Relaxed structures from a DFT study of Ir substituting for Al at the Σ5 (310)[001] symmetric tilt grain boundary in CsCl-type IrAl

They can include metastable forms and reference structures, such as a clean host or a free molecule. Learned potentials proposed many of the starting structures, and made any amorphous part.

A slab (Al77Ir79), relaxed in r2SCAN with the first 24 atoms held:
156
Lattice="8.9808 0 0 0 9.4666 0 0 0 38.58" pbc="T T F"
Al 1.499 7.913 16.852
Al 4.492 7.913 16.852
Al 7.486 7.913 16.852
Al 1.499 1.309 17.515
Al 4.492 1.309 17.515
Al 7.486 1.309 17.515
Ir 0.002 5.98 17.542
Ir 2.995 5.98 17.542
Ir 5.989 5.98 17.542
Al 1.499 4.112 18.808
Al 4.492 4.112 18.808
Al 7.486 4.112 18.808
Ir 0.002 9.014 18.815
Ir 2.995 9.014 18.815
Ir 5.989 9.014 18.815
Al 1.499 1.297 20.113
Al 4.492 1.297 20.113
Al 7.486 1.297 20.113
Ir 0.002 5.979 20.097
Ir 2.995 5.979 20.097
Ir 5.989 5.979 20.097
Al 1.499 7.908 20.777
Al 4.492 7.908 20.777
Al 7.486 7.908 20.777
Al 1.501 5.065 6.491
Al 4.495 5.065 6.491
Al 7.488 5.065 6.491
Ir 0.005 3.24 7.346
Ir 2.999 3.24 7.346
Ir 5.993 3.241 7.346
Al 1.501 1.296 8.038
Al 4.494 1.296 8.038
Al 7.488 1.296 8.038
Ir 0.004 6.146 8.192
Ir 2.997 6.146 8.192
Ir 5.991 6.146 8.191
Al 1.501 4.26 9.11
Al 4.494 4.26 9.11
Al 7.488 4.26 9.11
Ir 0.002 8.994 9.115
Ir 2.995 8.994 9.115
Ir 5.989 8.995 9.115
Al 1.5 7.112 9.978
Al 4.494 7.112 9.977
Al 7.487 7.113 9.977
Ir 0.004 2.336 10.098
Ir 2.997 2.336 10.098
Ir 5.991 2.336 10.099
Al 1.5 0.413 10.931
Al 4.493 0.413 10.931
Al 7.487 0.413 10.931
Ir 0.003 5.186 11.028
Ir 2.997 5.186 11.028
Ir 5.991 5.186 11.028
Al 1.5 3.263 11.93
Al 4.494 3.263 11.93
Al 7.487 3.263 11.93
Ir 0.003 7.99 11.965
Ir 2.996 7.99 11.965
Ir 5.99 7.989 11.965
Ir 0.002 1.346 12.908
Ir 2.996 1.346 12.908
Ir 5.99 1.346 12.908
Al 1.499 6.107 12.905
Al 4.493 6.107 12.905
Al 7.487 6.107 12.905
Ir 0.003 4.19 13.834
Ir 2.996 4.19 13.834
Ir 5.99 4.19 13.834
Al 1.499 8.906 13.831
Al 4.493 8.906 13.831
Al 7.486 8.906 13.831
Al 1.499 2.299 14.801
Al 4.493 2.299 14.801
Al 7.486 2.299 14.801
Ir 0.002 7.036 14.795
Ir 2.996 7.036 14.795
Ir 5.989 7.035 14.796
Ir 0.002 0.339 15.744
Ir 2.996 0.339 15.744
Ir 5.989 0.338 15.744
Al 1.499 5.124 15.733
Al 4.493 5.124 15.734
Al 7.486 5.123 15.734
Ir 0.003 3.208 16.716
Ir 2.996 3.208 16.716
Ir 5.99 3.208 16.716
Ir 0.002 3.203 20.91
Ir 2.996 3.203 20.91
Ir 5.989 3.203 20.902
Ir 0.002 0.329 21.891
Ir 2.995 0.33 21.891
Ir 5.989 0.33 21.889
Al 1.499 5.121 21.895
Al 4.491 5.122 21.894
Al 7.487 5.121 21.894
Al 1.499 2.294 22.811
Al 4.494 2.293 22.809
Al 7.485 2.294 22.809
Ir 0.003 7.031 22.857
Ir 2.995 7.031 22.857
Ir 5.989 7.029 22.854
Ir 0.002 4.185 23.793
Ir 2.996 4.185 23.793
Ir 5.989 4.184 23.785
Al 1.499 8.89 23.81
Al 4.494 8.889 23.808
Al 7.484 8.89 23.808
Ir 0.001 1.343 24.707
Ir 2.997 1.343 24.708
Ir 5.989 1.342 24.709
Al 1.499 6.099 24.738
Al 4.491 6.101 24.731
Al 7.487 6.101 24.731
Al 1.499 3.26 25.675
Al 4.497 3.259 25.672
Al 7.481 3.259 25.672
Ir 2.999 7.983 25.71
Ir 5.989 7.978 25.709
Ir 8.979 7.983 25.71
Al 1.5 0.422 26.648
Ir 3.005 5.147 26.61
Ir 8.973 5.147 26.609
Ir 5.989 5.157 26.602
Al 4.501 0.413 26.657
Al 7.477 0.413 26.657
Ir 3.003 2.336 27.523
Ir 5.99 2.341 27.532
Ir 8.976 2.335 27.522
Al 1.499 7.039 27.642
Al 4.495 7.04 27.68
Al 7.484 7.04 27.68
Al 1.499 4.245 28.544
Ir 0.013 8.982 28.52
Ir 2.986 8.98 28.52
Ir 5.989 8.962 28.518
Al 4.522 4.283 28.566
Al 7.456 4.282 28.565
Al 4.5 1.433 29.475
Al 7.477 1.434 29.475
Al 1.499 1.484 29.468
Ir 0.028 6.105 29.465
Ir 2.969 6.106 29.464
Ir 5.99 6.178 29.516
Ir 5.989 3.322 30.372
Ir 3.018 3.355 30.358
Ir 8.96 3.355 30.356
Ir 1.494 7.949 30.538
Al 4.399 7.939 30.567
Al 7.58 7.94 30.569
Ir 5.988 0.406 31.247
Ir 0.018 0.51 31.262
Ir 2.976 0.506 31.262
Al 4.522 2.277 32.089
Al 7.454 2.281 32.089
Al 1.498 2.359 32.067

A slab (Al77Ir79), relaxed in r2SCAN with the first 24 atoms held:
156
Lattice="8.9808 0 0 0 9.4666 0 0 0 38.58" pbc="T T F"
Al 1.499 7.913 16.852
Al 4.492 7.913 16.852
Al 7.486 7.913 16.852
Al 1.499 1.309 17.515
Al 4.492 1.309 17.515
Al 7.486 1.309 17.515
Ir 0.002 5.98 17.542
Ir 2.995 5.98 17.542
Ir 5.989 5.98 17.542
Al 1.499 4.112 18.808
Al 4.492 4.112 18.808
Al 7.486 4.112 18.808
Ir 0.002 9.014 18.815
Ir 2.995 9.014 18.815
Ir 5.989 9.014 18.815
Al 1.499 1.297 20.113
Al 4.492 1.297 20.113
Al 7.486 1.297 20.113
Ir 0.002 5.979 20.097
Ir 2.995 5.979 20.097
Ir 5.989 5.979 20.097
Al 1.499 7.908 20.777
Al 4.492 7.908 20.777
Al 7.486 7.908 20.777
Al 1.501 5.067 6.49
Al 4.495 5.067 6.49
Al 7.488 5.067 6.49
Ir 0.005 3.242 7.345
Ir 2.999 3.242 7.345
Ir 5.993 3.243 7.345
Al 1.5 1.298 8.037
Al 4.494 1.298 8.037
Al 7.488 1.298 8.037
Ir 0.003 6.148 8.191
Ir 2.997 6.148 8.191
Ir 5.991 6.148 8.191
Al 1.5 4.262 9.109
Al 4.494 4.262 9.109
Al 7.488 4.262 9.109
Ir 0.002 8.997 9.115
Ir 2.995 8.997 9.115
Ir 5.989 8.997 9.115
Al 1.5 7.115 9.977
Al 4.493 7.114 9.977
Al 7.487 7.114 9.977
Ir 0.003 2.338 10.098
Ir 2.997 2.338 10.098
Ir 5.991 2.338 10.098
Al 1.5 0.415 10.931
Al 4.493 0.415 10.931
Al 7.487 0.415 10.931
Ir 0.003 5.188 11.027
Ir 2.997 5.188 11.027
Ir 5.99 5.188 11.027
Al 1.5 3.265 11.929
Al 4.493 3.265 11.929
Al 7.487 3.265 11.929
Ir 0.003 7.991 11.964
Ir 2.996 7.991 11.964
Ir 5.99 7.991 11.965
Ir 0.002 1.347 12.907
Ir 2.996 1.347 12.907
Ir 5.99 1.348 12.907
Al 1.499 6.109 12.904
Al 4.493 6.109 12.904
Al 7.487 6.109 12.904
Ir 0.003 4.192 13.833
Ir 2.996 4.192 13.833
Ir 5.99 4.192 13.833
Al 1.499 8.907 13.83
Al 4.493 8.907 13.83
Al 7.486 8.907 13.83
Al 1.499 2.3 14.8
Al 4.493 2.3 14.8
Al 7.486 2.3 14.8
Ir 0.002 7.037 14.795
Ir 2.996 7.036 14.795
Ir 5.989 7.036 14.795
Ir 0.002 0.339 15.744
Ir 2.996 0.339 15.743
Ir 5.989 0.339 15.743
Al 1.499 5.124 15.733
Al 4.492 5.124 15.733
Al 7.486 5.124 15.733
Ir 0.002 3.208 16.715
Ir 2.996 3.208 16.715
Ir 5.99 3.208 16.715
Ir 0.003 3.202 20.902
Ir 2.995 3.202 20.902
Ir 5.989 3.202 20.903
Ir 0.002 0.329 21.89
Ir 2.995 0.329 21.89
Ir 5.989 0.33 21.89
Al 1.499 5.121 21.894
Al 4.492 5.121 21.894
Al 7.486 5.121 21.894
Al 1.499 2.293 22.809
Al 4.492 2.295 22.808
Al 7.487 2.295 22.808
Ir 0.003 7.03 22.856
Ir 2.994 7.03 22.856
Ir 5.989 7.03 22.854
Ir 0.003 4.184 23.786
Ir 2.995 4.183 23.787
Ir 5.99 4.185 23.785
Al 1.499 8.891 23.813
Al 4.492 8.888 23.809
Al 7.487 8.888 23.809
Ir 0 1.344 24.706
Ir 2.999 1.343 24.706
Ir 5.99 1.344 24.709
Al 1.499 6.099 24.738
Al 4.489 6.099 24.735
Al 7.49 6.099 24.736
Al 1.499 3.261 25.672
Al 4.5 3.267 25.67
Al 7.48 3.267 25.671
Ir 0.002 7.982 25.713
Ir 2.996 7.981 25.712
Ir 5.99 7.982 25.705
Ir 0.006 5.151 26.612
Ir 2.994 5.151 26.612
Ir 5.99 5.156 26.601
Al 1.5 0.425 26.673
Al 4.496 0.417 26.655
Al 7.484 0.416 26.655
Ir 3.006 2.347 27.518
Ir 5.99 2.346 27.536
Ir 8.974 2.345 27.519
Al 1.5 7.035 27.671
Al 4.494 7.038 27.671
Al 7.486 7.038 27.67
Ir 0 8.971 28.52
Ir 2.999 8.97 28.52
Ir 5.99 8.964 28.506
Al 1.499 4.233 28.624
Al 4.503 4.287 28.573
Al 7.478 4.288 28.572
Al 4.482 1.436 29.469
Al 7.497 1.435 29.469
Ir 3 6.148 29.491
Ir -0.001 6.15 29.49
Ir 5.99 6.159 29.479
Ir 1.502 1.48 29.552
Ir 5.991 3.321 30.378
Ir 3.08 3.382 30.439
Ir 8.9 3.38 30.439
Al 1.5 7.957 30.544
Al 4.511 7.886 30.595
Al 7.469 7.885 30.596
Ir 3.098 0.393 31.29
Ir 5.99 0.4 31.254
Ir 8.884 0.392 31.289
Al 1.499 2.212 32.031
Al 4.546 2.25 32.135
Al 7.434 2.249 32.136

A slab (Al77Ir79, net moment 1.5 μB), relaxed in r2SCAN with the first 24 atoms held:
156
Lattice="8.9808 0 0 0 9.4666 0 0 0 38.58" pbc="T T F"
Al 1.499 7.913 16.852
Al 4.492 7.913 16.852
Al 7.486 7.913 16.852
Al 1.499 1.309 17.515
Al 4.492 1.309 17.515
Al 7.486 1.309 17.515
Ir 0.002 5.98 17.542
Ir 2.995 5.98 17.542
Ir 5.989 5.98 17.542
Al 1.499 4.112 18.808
Al 4.492 4.112 18.808
Al 7.486 4.112 18.808
Ir 0.002 9.014 18.815
Ir 2.995 9.014 18.815
Ir 5.989 9.014 18.815
Al 1.499 1.297 20.113
Al 4.492 1.297 20.113
Al 7.486 1.297 20.113
Ir 0.002 5.979 20.097
Ir 2.995 5.979 20.097
Ir 5.989 5.979 20.097
Al 1.499 7.908 20.777
Al 4.492 7.908 20.777
Al 7.486 7.908 20.777
Ir 1.501 5.151 6.263
Al 4.294 5.091 6.413
Al 7.687 5.091 6.413
Ir 5.992 3.308 7.292
Ir 0.056 3.229 7.389
Ir 2.949 3.226 7.388
Al 4.498 1.33 8.038
Al 7.484 1.33 8.037
Al 1.5 1.271 8.089
Ir 5.991 6.129 8.112
Ir 0.055 6.134 8.245
Ir 2.946 6.134 8.246
Al 1.501 4.244 9.148
Al 4.502 4.27 9.08
Al 7.48 4.271 9.08
Ir 3.009 8.976 9.125
Ir 5.99 9.021 9.101
Ir 8.97 8.976 9.124
Al 4.528 7.101 9.945
Al 7.453 7.101 9.946
Al 1.5 7.118 10.029
Ir 3.006 2.317 10.105
Ir 5.991 2.347 10.081
Ir 8.975 2.316 10.105
Al 1.499 0.407 10.935
Al 4.5 0.411 10.933
Al 7.48 0.411 10.933
Ir 3.008 5.189 11.04
Ir 5.99 5.183 11.018
Ir 8.973 5.189 11.039
Al 1.5 3.262 11.928
Al 4.494 3.262 11.926
Al 7.486 3.262 11.925
Ir 3.003 7.99 11.97
Ir 5.989 7.987 11.958
Ir 8.976 7.99 11.969
Ir 0.001 1.346 12.909
Ir 2.998 1.347 12.909
Ir 5.99 1.349 12.902
Al 1.499 6.108 12.907
Al 4.497 6.108 12.905
Al 7.482 6.107 12.905
Ir 0.002 4.19 13.832
Ir 2.997 4.19 13.832
Ir 5.99 4.189 13.833
Al 1.499 8.906 13.829
Al 4.495 8.907 13.832
Al 7.484 8.907 13.832
Al 1.499 2.296 14.799
Al 4.493 2.298 14.801
Al 7.486 2.298 14.801
Ir 0.001 7.036 14.795
Ir 2.996 7.035 14.795
Ir 5.989 7.035 14.795
Ir 0.002 0.338 15.745
Ir 2.995 0.338 15.745
Ir 5.989 0.34 15.743
Al 1.499 5.127 15.732
Al 4.493 5.124 15.734
Al 7.485 5.124 15.734
Ir 0.004 3.21 16.711
Ir 2.994 3.21 16.711
Ir 5.989 3.207 16.717
Ir 0.002 3.203 20.902
Ir 2.996 3.203 20.902
Ir 5.989 3.203 20.904
Ir 0.002 0.331 21.889
Ir 2.995 0.331 21.889
Ir 5.989 0.331 21.89
Al 1.499 5.121 21.896
Al 4.493 5.121 21.896
Al 7.486 5.121 21.896
Al 1.499 2.296 22.81
Al 4.493 2.296 22.81
Al 7.486 2.296 22.81
Ir 0.002 7.03 22.853
Ir 2.996 7.03 22.853
Ir 5.989 7.03 22.853
Ir 0.002 4.183 23.788
Ir 2.996 4.183 23.788
Ir 5.989 4.184 23.789
Al 1.499 8.891 23.807
Al 4.492 8.891 23.808
Al 7.486 8.891 23.807
Ir 0.002 1.347 24.708
Ir 2.996 1.346 24.708
Ir 5.989 1.346 24.708
Al 1.499 6.098 24.734
Al 4.493 6.098 24.734
Al 7.486 6.098 24.734
Al 1.499 3.261 25.682
Al 4.493 3.261 25.683
Al 7.486 3.261 25.683
Ir 0.002 7.982 25.702
Ir 2.996 7.982 25.702
Ir 5.989 7.982 25.702
Ir 0.002 5.151 26.604
Ir 2.996 5.151 26.604
Ir 5.99 5.151 26.605
Al 1.499 0.422 26.65
Al 4.493 0.422 26.65
Al 7.487 0.422 26.65
Ir 0.003 2.34 27.536
Ir 2.996 2.34 27.537
Ir 5.99 2.34 27.537
Al 1.499 7.04 27.66
Al 4.493 7.04 27.66
Al 7.487 7.04 27.66
Ir 0.003 8.967 28.494
Ir 2.996 8.967 28.494
Ir 5.99 8.967 28.494
Al 1.499 4.286 28.591
Al 4.493 4.287 28.591
Al 7.486 4.287 28.591
Al 1.5 1.416 29.47
Al 4.493 1.416 29.47
Al 7.487 1.416 29.47
Ir 0.002 6.163 29.474
Ir 2.995 6.163 29.474
Ir 5.989 6.163 29.474
Ir 0.003 3.306 30.367
Ir 2.997 3.306 30.367
Ir 5.99 3.306 30.367
Al 1.5 7.923 30.558
Al 4.493 7.923 30.558
Al 7.487 7.923 30.558
Ir 0.004 0.408 31.243
Ir 2.997 0.408 31.243
Ir 5.991 0.408 31.243
Al 1.5 2.237 32.082
Al 4.494 2.237 32.082
Al 7.487 2.237 32.082
